Relaxed point defects in Zn3InGaO6 (R3m)

Each is one defect in a periodic cell, named by the atoms that it adds and removes. Nearby atoms may have rearranged, and its site needn't be the most stable one. Unless it was free, the lattice is the bulk crystal's, which may come from another functional.

O in place of one In atom (Ga9In8O55Zn27, charge -4, atomic moments summing to 0.9 μB), loosely relaxed in r2SCAN:
99
Lattice="-4.932 -8.5425 0 4.932 -8.5425 0 1.644 -4.7458 13.7976" pbc="T T T"
Zn -0.034 -5.615 -0.001
O -1.646 -12.269 0.62
O 1.671 -12.275 0.65
O 3.286 -9.46 0.632
O -3.338 -9.375 0.614
O 0.038 -9.375 0.611
O -0.027 -3.732 0.649
O 0.07 -15.045 0.714
O -1.652 -6.591 0.667
O 1.56 -6.502 0.715
Ga -1.646 -12.259 2.541
Ga -3.313 -9.409 2.529
Ga 0.015 -9.409 2.528
Ga 3.284 -9.414 2.546
O -0.02 -16.999 2.642
Ga 0.002 -15.096 2.592
Ga 1.646 -12.255 2.569
O -3.298 -11.313 2.58
O 0.001 -11.31 2.567
O 3.284 -11.31 2.644
O -1.65 -8.487 2.607
O 1.654 -8.46 2.638
Ga -1.649 -6.587 2.592
Ga 1.626 -6.555 2.59
Ga -0.012 -3.718 2.565
O -1.652 -14.152 2.668
O 1.666 -14.148 2.691
O -0.038 -5.608 2.682
O -1.637 -12.235 4.522
O 1.626 -12.244 4.546
O -3.289 -9.433 4.517
O 0.006 -9.437 4.516
O 3.289 -9.427 4.54
O 0.009 -3.716 4.539
O -0.001 -15.115 4.565
O -1.641 -6.611 4.567
O 1.631 -6.577 4.558
Zn 0.005 -17.028 5.119
Zn 1.657 -14.156 5.117
Zn -1.656 -14.141 5.108
Zn -3.285 -11.318 5.142
Zn 3.291 -11.319 5.137
Zn -1.638 -8.511 5.134
Zn 1.646 -8.485 5.13
Zn -0.01 -5.616 5.139
Zn -0.005 -11.308 5.171
O -0.005 -17.072 7.07
O -1.669 -14.183 7.051
O 1.666 -14.191 7.059
O -3.304 -11.388 7.075
O -0.003 -11.359 7.115
O 3.297 -11.391 7.072
O -1.634 -8.528 7.072
O 1.626 -8.523 7.071
O -0.002 -5.654 7.084
Zn 3.29 -15.168 7.697
Zn -0.006 -15.143 7.661
Zn 1.644 -6.621 7.697
Zn 1.618 -18.002 7.758
Zn -1.665 -12.292 7.778
Zn 1.658 -12.298 7.779
Zn 4.925 -12.306 7.757
Zn -0.007 -9.459 7.789
Zn 3.295 -9.468 7.756
O -0.001 -15.057 9.527
O 1.948 -18.295 9.56
O 3.33 -15.261 9.603
O 3.011 -9.749 9.572
O 1.603 -6.715 9.604
O -1.642 -12.396 9.682
O 1.651 -12.397 9.685
O 4.933 -12.394 9.685
O 0.005 -9.538 9.71
In 3.226 -17.151 10.748
In -1.582 -14.392 10.692
In 1.585 -14.396 10.691
In 0.006 -11.463 10.732
In 1.714 -8.609 10.745
In 1.595 -19.945 10.83
In 4.934 -14.296 10.772
In 3.359 -11.404 10.845
O 0.031 -18.611 11.667
O 3.151 -13.462 11.739
O 1.786 -4.901 11.734
O 0.004 -7.658 11.827
O 1.823 -16.115 11.89
O 0.003 -13.334 11.855
O -1.612 -10.525 11.897
O 1.633 -10.527 11.897
O 3.1 -7.563 11.895
O 4.913 -12.017 12.639
Zn 0 -18.871 13.64
Zn 3.39 -13.093 13.641
Zn 6.461 -13.09 13.635
Zn 4.933 -16.065 13.734
Zn -1.651 -16.04 13.742
Zn 1.654 -16.04 13.739
Zn 3.308 -18.902 13.795
Zn -0.006 -13.233 13.756

Zn in place of one O atom (Ga9In9O53Zn28, charge +2), loosely relaxed in r2SCAN:
99
Lattice="-4.932 -8.5425 0 4.932 -8.5425 0 1.644 -4.7458 13.7976" pbc="T T T"
Zn 3.281 -11.366 0.002
Zn 1.659 -8.556 0.002
Zn 4.912 -8.552 0.011
Zn -1.654 -8.533 0.007
Zn -3.282 -5.707 0.009
Zn -0.014 -5.702 0.012
Zn 0.144 -11.306 0.129
Zn 3.294 -5.875 0.123
Zn 1.492 -2.755 0.127
O 0.031 -15.223 0.65
O 1.688 -12.35 0.636
O -3.307 -9.446 0.649
O 0.011 -9.445 0.635
O 1.618 -6.681 0.629
O -1.649 -6.648 0.625
O -0.048 -3.798 0.63
O 3.284 -9.49 0.656
O -0.087 -11.437 2.437
O -1.646 -14.143 2.457
O -3.21 -11.433 2.457
O -0.004 -17.082 2.639
Ga 0.003 -15.181 2.611
O 1.637 -14.237 2.612
Ga 1.636 -12.345 2.594
O 3.284 -11.389 2.636
Ga -3.287 -9.483 2.611
Ga -0.013 -9.488 2.594
Ga 3.285 -9.489 2.622
O -1.65 -8.542 2.613
O 1.639 -8.539 2.638
Ga -1.647 -6.641 2.578
Ga 1.63 -6.635 2.592
O -0.004 -5.693 2.572
Ga -0.004 -3.806 2.591
Ga -1.644 -12.336 2.894
O 1.593 -12.317 4.534
O -0.006 -9.547 4.534
O -1.63 -6.633 4.547
O 1.672 -6.606 4.534
O 0.045 -3.788 4.533
O -0.034 -15.161 4.564
O -3.286 -9.529 4.564
O 3.291 -9.491 4.591
O -1.639 -12.333 4.732
Zn 1.658 -14.224 5.135
Zn 3.286 -11.412 5.118
Zn -1.625 -8.533 5.133
Zn 1.627 -8.531 5.117
Zn 0.002 -17.081 5.161
Zn 0.005 -5.689 5.17
Zn -1.656 -14.279 5.264
Zn -3.333 -11.374 5.265
Zn 0.047 -11.365 5.288
O 1.671 -14.222 7.098
O 3.291 -11.426 7.085
O -1.617 -8.528 7.095
O 1.617 -8.525 7.084
O 0.009 -5.691 7.135
O 0.006 -17.08 7.162
O -1.665 -14.232 7.189
O -3.293 -11.411 7.189
O 0.014 -11.384 7.212
Zn 1.7 -18.042 7.641
Zn 0.021 -15.132 7.643
Zn 3.237 -9.524 7.599
Zn 3.296 -15.184 7.728
Zn -1.636 -12.335 7.774
Zn 1.664 -12.346 7.764
Zn 4.915 -12.347 7.76
Zn 0.003 -9.471 7.76
Zn 1.629 -6.657 7.759
O 1.715 -18.073 9.611
O 0.002 -15.116 9.613
O 3.217 -9.535 9.586
O 3.272 -15.199 9.702
O -1.642 -12.343 9.72
O 1.647 -12.346 9.714
O 4.928 -12.322 9.722
O -0.001 -9.491 9.71
O 1.661 -6.663 9.721
In -0.001 -17.095 10.2
In 1.661 -19.938 10.77
In 3.294 -17.096 10.772
In -1.638 -14.229 10.771
In 1.64 -14.237 10.773
In 4.937 -14.241 10.759
In -0.004 -11.394 10.772
In 3.279 -11.393 10.771
In 1.64 -8.556 10.769
O 1.56 -16.191 11.823
O 4.937 -10.337 11.814
O 3.385 -7.652 11.818
O 0.005 -13.308 11.863
O 3.297 -13.299 11.862
O -1.654 -10.434 11.865
O 1.66 -10.437 11.861
O 0.001 -7.588 11.862
O 1.642 -4.752 11.87
Zn -0.001 -17.089 12.827

Zn in place of one O atom (Ga9In9O53Zn28, charge +4), relaxed in r2SCAN:
99
Lattice="-4.932 -8.5425 0 4.932 -8.5425 0 1.644 -4.7458 13.7976" pbc="T T T"
Zn 3.295 -11.369 0.046
Zn 1.665 -8.552 0.038
Zn -1.643 -8.5 0.018
Zn -3.252 -5.715 0.018
Zn -0.033 -5.715 0.032
Zn 0.379 -11.173 0.09
Zn 4.925 -8.549 0.051
Zn 3.305 -6.133 0.085
Zn 1.282 -2.62 0.087
O 0.073 -15.218 0.683
O 1.713 -12.383 0.67
O 3.292 -9.488 0.684
O -3.278 -9.414 0.683
O -0.003 -9.412 0.668
O 1.594 -6.676 0.659
O -1.651 -6.647 0.659
O -0.048 -3.826 0.661
O -1.64 -14.119 2.424
O -0.11 -11.453 2.381
O -3.186 -11.441 2.427
Ga 1.629 -12.35 2.624
Ga -0.018 -9.497 2.622
Ga -1.644 -6.641 2.617
Ga 1.63 -6.625 2.62
O -0.005 -5.697 2.589
Ga 0.01 -3.817 2.623
O 0 -17.083 2.669
Ga 0.002 -15.177 2.654
O 1.636 -14.242 2.664
O 3.289 -11.39 2.659
Ga -3.28 -9.49 2.654
Ga 3.289 -9.49 2.666
O -1.652 -8.543 2.664
O 1.643 -8.54 2.662
Ga -1.638 -12.333 2.959
O 0.002 -9.567 4.549
O 1.671 -6.595 4.549
O -0.043 -15.165 4.616
O 1.585 -12.303 4.551
O -3.291 -9.536 4.617
O -1.613 -6.627 4.58
O 0.057 -3.799 4.551
O 3.299 -9.488 4.651
O -1.628 -12.329 4.784
Zn 1.676 -14.215 5.122
Zn 3.3 -11.432 5.107
Zn -1.604 -8.528 5.12
Zn 1.613 -8.516 5.102
Zn 0.008 -17.078 5.185
Zn 0.012 -5.69 5.216
Zn -1.677 -14.273 5.282
Zn -3.334 -11.396 5.282
Zn 0.058 -11.36 5.336
O 1.707 -14.205 7.096
O 3.296 -11.459 7.085
O -1.585 -8.506 7.094
O 1.58 -8.497 7.081
O -1.702 -14.225 7.213
O -3.306 -11.446 7.214
O 0.005 -5.689 7.186
O 0.01 -17.078 7.28
O 0.005 -11.388 7.259
Zn 3.086 -9.6 7.498
Zn 0.026 -14.959 7.577
Zn -3.08 -9.581 7.574
Zn 3.301 -15.181 7.761
Zn 4.902 -12.36 7.808
Zn -1.645 -12.34 7.815
Zn 1.666 -12.344 7.782
Zn 0.004 -9.472 7.783
Zn 1.607 -6.654 7.805
In -0.027 -17.107 9.444
O 1.747 -18.097 9.624
O -0.002 -15.076 9.625
O 3.149 -9.573 9.583
O 3.243 -15.218 9.744
O 1.647 -12.355 9.73
O -0.008 -9.488 9.731
O -1.655 -12.351 9.757
O 4.921 -12.3 9.775
O 1.674 -6.681 9.773
In 1.653 -19.947 10.818
In 3.299 -17.094 10.812
In -1.649 -14.232 10.818
In 1.645 -14.233 10.811
In 4.926 -14.247 10.813
In -0.001 -11.397 10.778
In 3.265 -11.406 10.815
In 1.624 -8.561 10.818
O 0.003 -13.322 11.877
O 3.292 -13.305 11.901
O -1.664 -10.432 11.877
O 1.662 -10.437 11.881
O -0.006 -7.592 11.906
O 1.635 -4.757 11.91
O 1.635 -16.149 12.008
O 4.93 -10.427 11.998
O 3.303 -7.611 12.001
Zn 0.004 -17.088 12.171

Zn in place of one O atom (Ga9In9O53Zn28, charge -2), loosely relaxed in r2SCAN:
99
Lattice="-4.932 -8.5425 0 4.932 -8.5425 0 1.644 -4.7458 13.7976" pbc="T T T"
Zn -0.017 -11.38 0.027
Zn 3.289 -11.385 0.03
Zn 4.929 -8.564 0.048
Zn 1.635 -8.545 0.008
Zn -0.002 -5.689 0.035
Zn 3.266 -5.675 0.044
Zn 1.643 -14.224 0.096
Zn -1.641 -8.575 0.087
O -0.022 -15.19 0.609
O -1.664 -12.319 0.636
O 1.634 -12.311 0.629
O -3.301 -9.513 0.646
O 3.271 -9.487 0.624
O -1.64 -6.653 0.626
O 1.635 -6.65 0.622
O 0.012 -3.784 0.613
O 0.021 -9.499 0.662
O -0.009 -17.086 2.589
Ga -0.004 -15.187 2.572
O -1.652 -14.235 2.591
O 1.641 -14.235 2.552
Ga -1.653 -12.331 2.591
Ga 1.646 -12.331 2.587
O -3.296 -11.39 2.638
O -0.006 -11.388 2.623
O 3.291 -11.387 2.569
Ga -3.294 -9.492 2.596
Ga 0.003 -9.485 2.606
Ga 3.28 -9.495 2.584
O -1.648 -8.541 2.591
O 1.648 -8.536 2.622
Ga -1.644 -6.641 2.594
Ga 1.633 -6.643 2.58
O -0.004 -5.69 2.572
Ga -0.006 -3.795 2.577
O 0.02 -15.185 4.534
O 1.668 -12.354 4.543
O -0.03 -3.814 4.545
O -1.639 -12.35 4.571
O -3.29 -9.471 4.558
O -0.001 -9.475 4.57
O 3.285 -9.511 4.557
O -1.648 -6.638 4.553
O 1.622 -6.639 4.551
Zn -0.017 -17.08 5.128
Zn -1.642 -14.269 5.088
Zn -3.314 -11.39 5.089
Zn 0.027 -11.389 5.099
Zn 1.659 -8.535 5.138
Zn 1.649 -14.235 5.172
Zn 3.288 -11.399 5.187
Zn -1.647 -8.531 5.155
Zn -0.011 -5.692 5.174
O -3.327 -11.403 7.043
O -0.03 -17.079 7.093
O -1.633 -14.324 7.061
O 1.669 -14.234 7.134
O 0.073 -11.385 7.059
O -1.63 -8.534 7.125
O 1.68 -8.537 7.111
O 0.005 -5.694 7.141
O 3.298 -11.406 7.154
Zn -1.616 -12.464 7.475
Zn 1.583 -17.999 7.626
Zn 0.061 -9.46 7.626
Zn 0.034 -15.199 7.719
Zn 3.298 -9.511 7.724
Zn 1.637 -6.655 7.715
Zn 3.296 -15.189 7.751
Zn 1.656 -12.348 7.762
Zn 4.945 -12.341 7.757
Zn -1.685 -10.792 9.049
O 1.706 -18.009 9.669
O 0.042 -15.188 9.663
O 3.311 -15.179 9.711
O 1.633 -12.323 9.727
O 4.94 -12.32 9.724
O -0.078 -9.522 9.673
O 3.26 -9.495 9.683
O 1.615 -6.653 9.668
In -0.013 -17.056 10.743
In -1.617 -14.171 10.693
In 1.657 -14.241 10.767
In 4.94 -14.226 10.768
In 3.276 -11.379 10.766
In 1.644 -8.531 10.757
In 3.286 -17.014 10.882
In 1.573 -19.939 10.981
In 0.028 -11.465 10.965
O 3.278 -7.549 11.816
O 1.626 -16.124 11.884
O 3.301 -13.273 11.861
O -1.631 -10.384 11.945
O 1.64 -10.408 11.877
O 4.879 -10.394 11.89
O 0.033 -7.584 11.871
O 1.625 -4.779 11.9
O 0.068 -13.352 11.954
Zn 3.285 -7.586 13.755

Zn in place of one O atom (Ga9In9O53Zn28, charge +3, atomic moments summing to 0.6 μB), loosely relaxed in r2SCAN:
99
Lattice="-4.932 -8.5425 0 4.932 -8.5425 0 1.644 -4.7458 13.7976" pbc="T T T"
Zn 3.287 -11.362 0.025
Zn 1.671 -8.556 0.024
Zn 4.917 -8.551 0.033
Zn -1.65 -8.512 0.019
Zn -3.269 -5.714 0.02
Zn -0.022 -5.707 0.032
Zn 0.232 -11.25 0.105
Zn 3.293 -5.961 0.072
Zn 1.406 -2.701 0.079
O 1.617 -6.675 0.648
O 0.036 -15.213 0.662
O 1.699 -12.364 0.658
O 3.289 -9.492 0.679
O -3.291 -9.44 0.664
O 0.006 -9.424 0.658
O -1.652 -6.645 0.654
O -0.043 -3.805 0.651
O -3.193 -11.437 2.45
O -0.104 -11.446 2.399
O -1.638 -14.129 2.451
O 0.002 -17.084 2.644
Ga -0.001 -15.185 2.634
O 1.631 -14.243 2.648
Ga 1.63 -12.348 2.61
Ga -3.286 -9.49 2.635
Ga -0.016 -9.491 2.61
Ga -1.645 -6.64 2.609
Ga 1.637 -6.628 2.61
O -0.002 -5.695 2.581
Ga 0.009 -3.81 2.611
O 3.288 -11.391 2.663
Ga 3.293 -9.49 2.652
O -1.656 -8.543 2.651
O 1.645 -8.54 2.665
Ga -1.639 -12.335 2.939
O 1.587 -12.309 4.544
O 0.001 -9.558 4.543
O 1.673 -6.597 4.547
O 0.057 -3.795 4.547
O -0.033 -15.185 4.606
O -3.296 -9.525 4.605
O 3.314 -9.482 4.641
O -1.617 -6.627 4.572
O -1.625 -12.33 4.771
Zn 1.669 -14.22 5.132
Zn 3.297 -11.425 5.109
Zn -1.609 -8.53 5.13
Zn 1.625 -8.522 5.107
Zn 0.015 -17.084 5.236
Zn 0.013 -5.687 5.203
Zn -1.658 -14.278 5.274
Zn -3.328 -11.384 5.275
Zn 0.06 -11.357 5.324
O 1.687 -14.216 7.1
O 3.287 -11.444 7.081
O -1.602 -8.519 7.098
O 1.592 -8.511 7.08
O -1.682 -14.233 7.203
O -3.299 -11.435 7.203
O 0.009 -11.387 7.246
O 0.001 -5.689 7.168
O 0.005 -17.09 7.346
Zn 1.789 -18.096 7.62
Zn 0.025 -15.043 7.622
Zn 3.143 -9.569 7.554
Zn 3.296 -15.184 7.756
Zn 4.903 -12.351 7.782
Zn -1.641 -12.344 7.798
Zn 1.664 -12.348 7.779
Zn 0.001 -9.472 7.779
Zn 1.613 -6.654 7.78
O 1.755 -18.098 9.625
O 0.003 -15.077 9.628
O 3.148 -9.575 9.584
O 3.254 -15.213 9.728
O -1.651 -12.351 9.743
O 1.647 -12.357 9.727
O 4.922 -12.31 9.744
O -0.009 -9.49 9.727
O 1.666 -6.674 9.741
In -0.026 -17.112 9.76
In 1.653 -19.947 10.809
In 3.298 -17.093 10.817
In -1.648 -14.234 10.808
In 1.647 -14.236 10.815
In 4.929 -14.246 10.783
In -0.001 -11.398 10.781
In 3.269 -11.405 10.809
In 1.626 -8.558 10.809
O 1.62 -16.156 11.925
O 0.001 -13.312 11.877
O 3.301 -13.302 11.887
O -1.656 -10.44 11.878
O 1.656 -10.441 11.881
O 4.929 -10.382 11.886
O 0 -7.587 11.888
O 3.328 -7.627 11.896
O 1.633 -4.759 11.891
Zn 0.005 -17.074 12.562

Zn in place of one O atom (Ga9In9O53Zn28, charge -1, atomic moments summing to 0.7 μB), loosely relaxed in r2SCAN:
99
Lattice="-4.932 -8.5425 0 4.932 -8.5425 0 1.644 -4.7458 13.7976" pbc="T T T"
Zn -0.019 -11.384 0.019
Zn 3.29 -11.385 0.03
Zn 1.635 -8.546 0.008
Zn 0.002 -5.686 0.041
Zn 3.266 -5.675 0.04
Zn 1.642 -14.227 0.097
Zn -1.641 -8.573 0.092
Zn 4.923 -8.566 0.07
O -0.025 -15.189 0.61
O -1.66 -12.322 0.639
O 1.63 -12.312 0.622
O -3.3 -9.517 0.646
O 3.265 -9.491 0.629
O -1.638 -6.651 0.618
O 1.641 -6.65 0.621
O 0.013 -3.782 0.615
O 0.021 -9.504 0.654
O 1.64 -14.236 2.546
O -0.013 -17.084 2.589
Ga -0.004 -15.187 2.575
O -1.651 -14.234 2.603
Ga -1.651 -12.331 2.595
Ga 1.645 -12.333 2.58
O -3.295 -11.39 2.648
O -0.006 -11.388 2.631
O 3.287 -11.387 2.569
Ga -3.295 -9.489 2.596
Ga 0.003 -9.483 2.601
Ga 3.278 -9.496 2.59
O -1.647 -8.538 2.583
O 1.648 -8.535 2.623
Ga -1.645 -6.64 2.591
Ga 1.633 -6.643 2.581
O -0.004 -5.693 2.568
Ga -0.009 -3.797 2.577
O 0.025 -15.187 4.541
O 1.673 -12.358 4.54
O -0.036 -3.818 4.543
O -1.638 -12.345 4.587
O -3.29 -9.46 4.558
O 0.001 -9.465 4.567
O 3.288 -9.51 4.566
O -1.648 -6.637 4.554
O 1.622 -6.638 4.554
Zn -0.015 -17.079 5.139
Zn -1.64 -14.274 5.078
Zn -3.327 -11.379 5.066
Zn 0.042 -11.378 5.079
Zn 1.66 -8.531 5.14
Zn 1.652 -14.234 5.172
Zn 3.288 -11.401 5.187
Zn -1.644 -8.529 5.154
Zn -0.01 -5.693 5.174
O -3.36 -11.383 7.027
O 0.079 -11.375 7.047
O -0.026 -17.063 7.112
O -1.633 -14.295 7.063
O 1.663 -14.23 7.139
O -1.634 -8.531 7.129
O 1.681 -8.519 7.119
O 0.002 -5.692 7.146
O 3.294 -11.401 7.157
Zn -1.644 -12.414 7.372
Zn 1.588 -18 7.624
Zn 0.062 -9.452 7.623
Zn 0.023 -15.177 7.722
Zn 3.294 -15.186 7.747
Zn 3.296 -9.506 7.719
Zn 1.644 -6.633 7.721
Zn 1.653 -12.341 7.761
Zn 4.937 -12.339 7.758
Zn -1.659 -10.831 9.041
O 1.717 -18.049 9.669
O 0.018 -15.179 9.672
O 3.301 -15.188 9.71
O 1.627 -12.328 9.727
O 4.955 -12.32 9.728
O -0.078 -9.526 9.672
O 3.273 -9.497 9.682
O 1.637 -6.638 9.68
In -0.007 -17.069 10.739
In -1.623 -14.196 10.765
In 1.653 -14.242 10.768
In 4.935 -14.233 10.768
In 3.28 -11.387 10.762
In 1.647 -8.537 10.753
In 3.287 -17.028 10.876
In 1.588 -19.955 10.99
In 0.034 -11.462 10.985
O 3.285 -7.576 11.823
O 1.622 -16.137 11.868
O 0.059 -13.36 11.949
O 3.298 -13.279 11.858
O -1.642 -10.389 11.939
O 1.652 -10.41 11.875
O 4.892 -10.401 11.88
O 0.032 -7.593 11.865
O 1.621 -4.788 11.914
Zn 3.287 -7.59 13.767

Zn in place of one Ga atom (Ga8In9O54Zn28, charge -1), relaxed in r2SCAN:
99
Lattice="-4.932 -8.5425 0 4.932 -8.5425 0 1.644 -4.7458 13.7976" pbc="T T T"
Zn 1.636 -14.243 0.01
Zn -0.014 -11.397 0.031
Zn 3.28 -11.398 0.012
Zn 1.635 -8.55 0.011
Zn -1.652 -8.548 0.008
Zn 4.927 -8.549 0.007
Zn -0.008 -5.701 0.011
Zn 3.28 -5.695 0.031
Zn 1.645 -2.856 0.032
O -1.649 -12.345 0.506
O 0.006 -15.199 0.606
O 1.648 -12.35 0.608
O -3.294 -9.481 0.606
O -0.008 -9.481 0.608
O 3.283 -9.496 0.614
O 1.625 -6.657 0.606
O -1.651 -6.648 0.618
O -0.018 -3.808 0.606
O -0.005 -17.087 2.594
Ga -0.008 -15.188 2.585
O -1.648 -14.321 2.594
O 1.64 -14.236 2.595
Zn -1.651 -12.343 2.584
Ga 1.638 -12.332 2.587
O -3.362 -11.351 2.593
O 0.062 -11.351 2.601
O 3.283 -11.387 2.594
Ga -3.295 -9.497 2.584
Ga -0.002 -9.497 2.585
Ga 3.284 -9.49 2.584
O -1.648 -8.541 2.596
O 1.64 -8.544 2.593
Ga -1.648 -6.642 2.585
Ga 1.645 -6.645 2.584
O -0.005 -5.694 2.597
Ga -0.003 -3.789 2.585
O 0.011 -15.191 4.575
O 1.656 -12.343 4.578
O -3.289 -9.474 4.575
O 0 -9.472 4.577
O 3.289 -9.489 4.563
O -1.646 -6.641 4.564
O 1.63 -6.65 4.575
O -0.013 -3.8 4.576
O -1.647 -12.337 4.681
Zn -1.646 -14.229 5.135
Zn -3.284 -11.388 5.137
Zn -0.009 -11.388 5.133
Zn 0.001 -17.081 5.158
Zn 1.642 -14.234 5.158
Zn 3.288 -11.386 5.158
Zn -1.645 -8.539 5.157
Zn 1.646 -8.54 5.159
Zn -0.001 -5.691 5.156
O 0.006 -17.085 7.134
O -1.634 -14.248 7.136
O 1.653 -14.238 7.136
O -3.291 -11.378 7.138
O 0.019 -11.381 7.135
O 3.297 -11.383 7.135
O -1.637 -8.538 7.136
O 1.657 -8.541 7.136
O 0.006 -5.693 7.133
Zn 1.651 -18.031 7.729
Zn 0.007 -15.188 7.728
Zn 3.297 -15.184 7.724
Zn -1.636 -12.336 7.691
Zn 1.652 -12.335 7.716
Zn 4.942 -12.334 7.718
Zn 0.01 -9.49 7.718
Zn 3.299 -9.488 7.735
Zn 1.655 -6.64 7.718
O 1.642 -18.028 9.693
O 0.005 -15.193 9.691
O 3.292 -15.187 9.685
O -1.642 -12.339 9.673
O 1.649 -12.342 9.682
O 4.932 -12.342 9.682
O 0.002 -9.488 9.684
O 3.296 -9.489 9.697
O 1.643 -6.645 9.682
In 1.65 -19.933 10.76
In 0.005 -17.082 10.805
In 3.292 -17.087 10.77
In -1.638 -14.237 10.759
In 1.647 -14.238 10.769
In 4.936 -14.238 10.764
In 0.004 -11.391 10.756
In 3.289 -11.392 10.769
In 1.647 -8.543 10.77
O 1.666 -16.126 11.85
O 0.003 -13.283 11.847
O 4.937 -10.46 11.847
O -1.634 -10.447 11.847
O 3.276 -7.583 11.848
O 1.649 -4.747 11.844
O 3.295 -13.292 11.85
O 1.644 -10.444 11.85
O 0.005 -7.591 11.851

Zn in place of one In atom (Ga9In8O54Zn28, charge -1), loosely relaxed in r2SCAN:
99
Lattice="-4.932 -8.5425 0 4.932 -8.5425 0 1.644 -4.7458 13.7976" pbc="T T T"
Zn 1.634 -14.237 0.004
Zn -1.649 -8.548 0.006
Zn -0.004 -5.696 0.006
O -0.013 -15.186 0.62
O -1.642 -12.337 0.636
O 1.639 -12.335 0.621
O -3.294 -9.498 0.621
O -0.001 -9.494 0.624
O 3.284 -9.492 0.618
O -1.651 -6.645 0.628
O 1.643 -6.642 0.624
O 0.002 -3.794 0.622
O -0.005 -17.084 2.592
Ga -0.008 -15.184 2.574
O -1.65 -14.236 2.606
O 1.638 -14.235 2.592
Ga -1.647 -12.336 2.581
Ga 1.639 -12.335 2.577
O -3.293 -11.39 2.604
O -0.003 -11.387 2.607
O 3.284 -11.39 2.592
Ga -3.293 -9.494 2.575
Ga -0.004 -9.491 2.579
Ga 3.283 -9.491 2.575
O -1.649 -8.542 2.593
O 1.639 -8.541 2.594
Ga -1.65 -6.642 2.584
Ga 1.642 -6.641 2.578
O -0.005 -5.693 2.6
Ga -0.002 -3.793 2.577
O -0.003 -15.186 4.548
O -3.293 -9.489 4.548
O 3.283 -9.491 4.547
O -1.647 -12.337 4.559
O 1.643 -12.34 4.555
O -0.004 -9.487 4.556
O -1.65 -6.644 4.556
O 1.64 -6.644 4.556
O -0.004 -3.794 4.555
Zn -0.005 -17.083 5.157
Zn -1.645 -14.237 5.16
Zn 1.636 -14.238 5.161
Zn -3.291 -11.384 5.16
Zn -0.002 -11.387 5.16
Zn 3.285 -11.386 5.16
Zn -1.652 -8.544 5.162
Zn 1.643 -8.542 5.162
Zn -0.003 -5.692 5.155
O 0 -17.085 7.109
O -1.634 -14.238 7.125
O 1.647 -14.239 7.123
O -3.28 -11.383 7.124
O 0.005 -11.39 7.127
O 3.29 -11.389 7.123
O -1.642 -8.547 7.125
O 1.649 -8.547 7.125
O 0.006 -5.694 7.118
Zn 3.293 -15.189 7.728
Zn -1.64 -12.34 7.745
Zn 1.651 -12.343 7.743
Zn 4.939 -12.335 7.727
Zn 0.004 -9.49 7.745
Zn 1.653 -6.647 7.729
Zn 1.632 -18.022 7.773
Zn 0.007 -15.203 7.772
Zn 3.303 -9.487 7.773
O 1.628 -18.026 9.701
O 0.002 -15.205 9.7
O 3.297 -15.184 9.677
O 4.929 -12.351 9.676
O -1.648 -12.342 9.698
O 1.646 -12.345 9.693
O -0.003 -9.49 9.697
O 3.299 -9.489 9.699
O 1.634 -6.641 9.679
In 1.619 -19.901 10.765
Zn 0.002 -17.087 10.759
In 3.25 -17.084 10.766
In -1.623 -14.277 10.765
In 1.63 -14.271 10.765
In 4.93 -14.238 10.765
In 0.007 -11.392 10.769
In 3.305 -11.361 10.766
In 1.685 -8.547 10.766
O 1.637 -16.14 11.838
O 4.931 -10.425 11.839
O 0.005 -7.599 11.848
O 3.306 -7.605 11.839
O 1.652 -4.747 11.848
O 0.001 -13.282 11.864
O 3.288 -13.287 11.851
O -1.635 -10.45 11.861
O 1.638 -10.447 11.866
Zn -1.632 -16.147 13.757
Zn 1.632 -16.14 13.755
Zn 3.282 -13.286 13.791
Zn 4.923 -10.426 13.756
Zn -0.001 -7.597 13.789
Zn 1.642 -4.747 13.789
